Relaxed structures from a DFT study of these cases:
- the reaction Y* + F* + HNMe2(g) → Y(NMe2)* + HF(g) at a top Y atom (originally bonded to 8 F) on YF3(010)
- the reaction Y(NMe2)* + 2 F* → Y vacancy + YF2(NMe2)(g) at a top Y atom (originally bonded to 8 F) on YF3(010)
- the reaction Y* + 3 F* → Y vacancy + YF3(g) at a top Y atom (originally bonded to 8 F) on YF3(010)
- the reaction Y* + 3 F* + HNMe2(g) → Y vacancy + YF2(NMe2)(g) + HF(g) at a top Y atom (originally bonded to 8 F) on YF3(010)
- the etch reaction YF3(s) + HNMe2(g) → YF2(NMe2)(g) + HF(g) of bulk YF3 (Pnma)
- the reaction Y* + F* + Ga(NMe2)3(g) → Y(NMe2)* + GaF(NMe2)2(g) at a top Y atom (originally bonded to 8 F) on YF3(010)
- the reaction Y* + 3 F* + Ga(NMe2)3(g) → Y vacancy + YF2(NMe2)(g) + GaF(NMe2)2(g) at a top Y atom (originally bonded to 8 F) on YF3(010)
- a top Y atom (originally bonded to 8 F) carrying 1 NMe2 (the surface has 1 F fewer) on YF3(010)

They can include metastable forms and reference structures, such as a clean host or a free molecule. Learned potentials proposed many of the starting structures, and made any amorphous part.

A slab (C2F107H6NY36), relaxed in r2SCAN+rVV10 with the first 36 atoms held:
152
Lattice="13.0249 0 0 4.3416 12.7437 0 0 0 30" pbc="T T F"
F 1.567 1.014 6
F 5.909 1.014 6
F 10.25 1.014 6
F 4.946 4.2 6
F 9.287 4.2 6
F 13.629 4.2 6
F 5.909 7.386 6
F 10.25 7.386 6
F 14.592 7.386 6
F 4.946 10.572 6
F 9.287 10.572 6
F 13.629 10.572 6
F 3.89 0.137 7.216
F 8.231 0.137 7.216
F 12.573 0.137 7.216
F 2.623 3.323 7.216
F 6.965 3.323 7.216
F 11.306 3.323 7.216
F 3.889 6.509 7.216
F 8.231 6.509 7.216
F 12.573 6.509 7.216
F 6.965 9.695 7.216
F 11.306 9.695 7.216
F 15.648 9.695 7.216
Y 4.694 2.387 7.258
Y 9.035 2.386 7.258
Y 13.377 2.387 7.258
Y 6.161 5.572 7.258
Y 10.502 5.572 7.258
Y 14.844 5.572 7.258
Y 4.694 8.758 7.258
Y 9.035 8.758 7.258
Y 13.377 8.758 7.258
Y 6.161 11.944 7.258
Y 10.502 11.944 7.258
Y 14.844 11.944 7.258
F 1.619 1.056 8.571
F 5.961 1.057 8.57
F 10.303 1.057 8.571
F 4.894 4.243 8.571
F 9.237 4.242 8.573
F 13.575 4.244 8.572
F 5.961 7.429 8.572
F 10.299 7.428 8.577
F 14.645 7.43 8.571
F 4.894 10.615 8.572
F 9.236 10.615 8.574
F 13.577 10.614 8.571
F 3.819 2.14 9.389
F 8.161 2.142 9.39
F 12.503 2.141 9.393
F 2.693 5.328 9.387
F 7.04 5.328 9.389
F 11.374 5.332 9.392
F 3.822 8.514 9.39
F 8.16 8.516 9.389
F 12.5 8.511 9.392
F 7.033 11.698 9.393
F 11.376 11.699 9.389
F 15.718 11.698 9.391
Y 2.458 0.832 10.685
Y 6.801 0.832 10.682
Y 11.144 0.831 10.684
F 1.791 3.045 10.683
F 6.132 3.043 10.684
F 10.476 3.042 10.683
Y 4.047 4.015 10.68
Y 8.396 4.015 10.688
Y 12.726 4.021 10.687
F 4.718 6.231 10.686
F 9.058 6.235 10.702
F 13.403 6.232 10.688
Y 2.464 7.204 10.681
Y 6.81 7.205 10.683
Y 11.142 7.202 10.702
F 6.138 9.418 10.689
F 10.479 9.419 10.695
F 14.823 9.42 10.685
Y 4.052 10.39 10.684
Y 8.393 10.39 10.69
Y 12.733 10.39 10.68
F 4.717 12.604 10.686
F 9.058 12.604 10.685
F 13.403 12.603 10.682
F 3.815 2.139 11.979
F 8.159 2.133 11.976
F 12.496 2.142 11.984
F 2.687 5.324 11.972
F 7.021 5.315 11.967
F 11.365 5.325 11.974
F 3.826 8.512 11.978
F 8.176 8.509 11.973
F 12.515 8.516 11.973
F 7.03 11.702 11.982
F 11.376 11.701 11.975
F 15.722 11.7 11.98
F 1.614 1.059 12.803
F 5.954 1.056 12.797
F 10.302 1.055 12.801
F 4.88 4.239 12.795
F 9.228 4.228 12.808
F 13.574 4.235 12.798
F 5.972 7.43 12.797
F 14.653 7.431 12.793
F 4.893 10.613 12.801
F 9.226 10.63 12.808
F 13.579 10.624 12.793
F 10.337 7.441 12.855
Y 4.687 2.382 14.111
Y 9.027 2.38 14.113
Y 13.367 2.388 14.116
F 6.951 3.314 14.137
Y 6.16 5.557 14.088
Y 14.842 5.568 14.098
F 3.892 6.507 14.143
F 8.259 6.48 14.093
F 12.571 6.493 14.115
Y 4.698 8.755 14.107
Y 9.045 8.767 14.13
Y 13.387 8.768 14.096
F 11.311 9.704 14.127
F 15.649 9.691 14.149
Y 6.155 11.946 14.114
Y 10.506 11.948 14.107
Y 14.847 11.946 14.111
F 3.883 0.138 14.165
F 8.231 0.135 14.154
F 12.572 0.135 14.157
F 2.619 3.322 14.158
F 11.296 3.317 14.183
Y 10.479 5.573 14.157
F 6.961 9.7 14.171
F 1.558 1.016 15.376
F 5.91 1.018 15.37
F 10.246 1.006 15.376
F 4.947 4.2 15.365
F 9.244 4.177 15.391
F 13.627 4.208 15.372
F 5.915 7.363 15.363
F 14.595 7.378 15.361
F 4.936 10.568 15.372
F 9.324 10.583 15.397
F 13.632 10.572 15.37
N 10.171 7.374 15.746
H 12.274 7.58 16.024
H 8.083 7.224 16.203
C 11.33 7.863 16.498
C 9.042 7.414 16.691
H 11.309 8.95 16.664
H 8.974 8.392 17.195
H 9.135 6.659 17.484
H 11.388 7.394 17.49

A molecule (C2F2H6NY), relaxed in r2SCAN+rVV10:
12
C2F2H6NY
Y 1.132 0.628 -1.66
F 2.263 -0.746 -2.59
F 1.003 2.561 -2.189
N -0.014 -0.011 0.021
C -0.033 -1.364 0.54
C -0.879 0.857 0.795
H -1.042 -1.801 0.514
H 0.308 -1.408 1.585
H 0.622 -2.016 -0.047
H -0.573 0.908 1.851
H -1.925 0.515 0.782
H -0.863 1.878 0.399
